Relaxed surfaces of CsK2LiSi2Ge2 (P212121)

Miller indices refer to the conventional cell with roughly a = 7.9 Å, b = 9.9 Å, c = 12.7 Å. A slab's termination, or an adsorbate's site, needn't be the most stable one. Unless it was free, the lattice is the bulk crystal's, which may come from another functional.

A (001) slab (4 Cs, 8 Ge, 8 K, 4 Li and 8 Si atoms), relaxed in r2SCAN:
32
Lattice="7.8966 0 0 0 9.8871 0 0 0 27.4963" pbc="T T F"
K 6.535 5.39 8.446
K 6.387 9.386 8.391
Cs 1.334 2.416 9.086
Ge 5.119 2.459 9.428
Si 3.864 7.335 9.39
Ge 1.736 8.593 9.616
Si 1.797 6.153 9.709
Li 3.933 4.897 10.613
Li 3.9 9.758 10.698
Si 6.129 1.206 11.331
Ge 6.221 3.637 11.441
Si 4.06 2.405 11.702
Ge 2.778 7.373 11.679
Cs 6.796 7.362 11.975
K 1.241 0.564 12.89
K 1.336 4.332 12.94
K 5.284 0.612 14.556
K 5.189 4.38 14.606
Cs 2.848 7.469 15.522
Si 0.112 2.538 15.794
Ge 6.727 7.458 15.817
Ge 2.273 1.306 16.055
Si 2.181 3.737 16.165
Li 7.848 5.072 16.798
Li 7.882 0.046 16.884
Si 5.746 8.678 17.788
Ge 5.684 6.237 17.881
Ge 1.171 2.485 18.068
Si 7.813 7.495 18.106
Cs 5.282 2.528 18.41
K 2.439 5.444 19.105
K 2.587 9.44 19.051

A (101) slab (8 Cs, 16 Ge, 16 K, 8 Li and 16 Si atoms), relaxed in r2SCAN:
64
Lattice="9.8871 0 0 0 14.9493 0 0 0 29.5147" pbc="T T F"
Cs 2.451 7.43 8.597
K 9.358 3.618 9.041
Ge 8.603 7.008 9.143
K 5.127 3.753 9.219
Si 6.202 6.998 9.24
Cs 2.482 0.517 9.323
K 5.288 10.446 9.941
K 9.554 10.46 9.939
Ge 6.217 0.576 10.018
Ge 7.418 13.265 10.019
Si 8.649 0.455 10.069
Si 7.381 5.532 10.806
Si 2.504 12.296 10.816
Ge 7.394 7.945 11.273
Ge 2.412 4.492 11.395
Li 9.814 6.428 11.442
Li 4.968 6.485 11.472
Li 0.046 13.638 11.505
Li 4.968 13.642 11.47
Si 2.439 6.932 12.085
Si 7.445 14.719 12.085
K 9.308 2.613 12.591
K 5.601 2.624 12.677
Ge 1.26 11.603 12.84
Si 3.697 11.679 12.802
Ge 2.497 13.879 12.811
Cs 7.437 11.039 13.273
Si 1.256 5.345 13.449
Ge 3.689 5.321 13.507
K 4.406 8.718 14.407
K 0.532 8.667 14.459
Cs 7.407 5.778 14.599
Cs 2.463 2.046 14.916
K 5.475 14.107 15.056
K 9.35 14.056 15.108
Ge 8.633 2.503 16.008
Si 6.2 2.48 16.066
Cs 2.493 11.735 16.241
Ge 7.441 8.895 16.704
Si 8.641 11.095 16.712
Ge 6.204 11.171 16.674
K 0.657 5.201 16.838
K 4.365 5.211 16.924
Si 7.383 0.893 17.43
Si 2.502 8.055 17.43
Li 0.024 1.34 18.043
Li 0.025 9.132 18.044
Li 4.99 9.136 18.01
Li 4.87 1.397 18.073
Ge 7.356 3.333 18.119
Ge 2.451 14.829 18.242
Si 2.438 2.293 18.708
Si 7.447 10.478 18.699
Si 3.705 7.369 19.446
Ge 1.273 7.248 19.496
Ge 2.474 9.51 19.495
K 0.344 12.328 19.574
K 4.61 12.314 19.576
Cs 7.425 7.308 20.191
Si 1.258 0.827 20.275
K 0.183 4.072 20.296
Ge 3.659 0.817 20.371
K 4.414 4.207 20.474
Cs 7.394 0.395 20.918

A (010) slab (8 Cs, 16 Ge, 16 K, 8 Li and 16 Si atoms), relaxed in r2SCAN:
64
Lattice="7.8966 0 0 0 12.6935 0 0 0 36.0277" pbc="T T F"
Li 0.474 9.118 8.287
K 5.16 12.315 8.894
K 1.053 0.914 9.116
Ge 2.369 10.38 9.257
Si 5.917 2.767 9.368
Cs 5.067 8.001 10.362
Si 0.071 10.614 10.365
Cs 1.077 4.643 10.461
Ge 1.271 8.396 10.588
Si 3.978 2.161 10.659
Ge 5.031 4.406 10.947
Si 2.11 10.469 11.656
Ge 6.219 2.269 11.808
K 5.225 11.855 12.483
K 1.33 0.91 12.686
Li 0.027 9.498 12.966
Li 4.009 3.155 13.159
K 2.758 6.991 13.55
K 6.672 5.439 13.808
Ge 5.682 8.717 14.13
Si 1.819 3.887 14.489
Si 7.808 8.328 15.403
Ge 6.816 10.637 15.433
Cs 2.813 10.84 15.468
Cs 6.78 1.777 15.608
Ge 2.902 1.966 15.675
Si 3.877 4.279 15.683
Si 5.717 8.691 16.564
Ge 1.729 3.892 16.922
K 2.658 7.133 17.32
K 6.624 5.532 17.555
Li 7.866 9.478 17.895
Li 3.978 3.131 18.133
K 5.221 11.878 18.473
K 1.291 0.786 18.708
Ge 2.219 10.239 19.105
Si 6.128 2.344 19.464
Si 0.071 10.625 20.345
Cs 5.065 8.124 20.42
Ge 1.047 8.313 20.353
Si 4.036 1.981 20.625
Ge 5.029 4.29 20.594
Cs 1.135 4.493 20.56
Si 2.13 10.234 21.539
Ge 6.163 2.371 21.898
K 5.173 11.786 22.22
K 1.19 0.645 22.478
Li 7.835 9.502 22.869
Li 3.921 3.151 23.062
K 2.618 7.256 23.342
K 6.62 5.508 23.544
Ge 5.626 8.616 24.22
Si 1.838 4.122 24.371
Ge 6.814 10.752 25.081
Ge 2.677 2.049 25.44
Si 7.867 8.508 25.369
Cs 2.871 10.99 25.567
Cs 6.778 1.654 25.666
Si 3.877 4.267 25.663
Si 5.927 9.114 26.66
Ge 1.58 4.033 26.77
K 2.896 7.26 26.912
K 6.685 5.968 27.134
Li 3.474 2.772 27.741

A (011) slab (8 Cs, 16 Ge, 16 K, 8 Li and 16 Si atoms), relaxed in r2SCAN:
64
Lattice="7.8966 0 0 0 16.0898 0 0 0 31.9162" pbc="T T F"
Li 7.382 1.14 7.992
Cs 2.866 3.238 9.121
Cs 0.973 11.11 9.145
Ge 6.656 3.12 9.415
Si 5.89 9.036 9.388
Ge 5.498 0.758 9.545
Ge 5.014 11.307 9.616
K 3.322 14.382 9.959
K 0.964 7.342 10.254
Si 7.808 1.13 10.535
Si 3.967 9.328 10.779
K 5.289 6.089 10.936
K 6.761 13.95 11.227
Si 5.821 2.1 11.522
Ge 6.206 10.146 11.619
Li 0.025 3.582 11.971
Li 4.018 11.607 12.173
Ge 2.269 4.964 12.385
K 2.656 1.188 12.731
Si 1.844 13.09 12.664
Si 0.118 5.958 13.241
K 1.346 9.465 13.163
Si 3.911 14.101 13.398
K 5.215 8.074 14.033
K 6.641 0.165 14.188
Si 2.205 6.34 14.391
Ge 1.147 4.073 14.54
Ge 1.753 14.583 14.589
Cs 5.102 3.957 14.777
Ge 2.894 12.275 14.781
Cs 6.805 12.069 14.853
Li 0.035 6.576 15.881
Li 3.983 14.689 16.035
Cs 1.154 1.218 17.139
Ge 6.843 8.989 17.135
Cs 2.856 9.195 17.064
Ge 5.701 6.682 17.327
Ge 5.095 1.102 17.376
Si 6.153 14.925 17.525
K 2.693 5.01 17.728
K 1.267 13.191 17.883
Si 7.859 7.163 18.518
Si 4.066 15.307 18.675
K 5.294 11.8 18.753
K 6.604 3.987 19.185
Si 5.792 8.175 19.253
Ge 6.217 0.211 19.531
Li 0.07 9.657 19.743
Li 3.973 1.593 19.945
Ge 2.258 11.119 20.297
Si 1.872 3.075 20.394
K 2.813 7.315 20.689
K 1.341 15.176 20.98
Si 0.018 11.937 21.137
Si 3.859 4.045 21.381
K 4.912 13.923 21.662
K 7.27 6.883 21.957
Ge 1.066 9.958 22.301
Ge 1.55 4.417 22.372
Ge 2.708 2.055 22.501
Si 1.941 12.228 22.529
Cs 6.815 1.937 22.795
Cs 4.921 10.154 22.771
Li 3.434 4.035 23.924
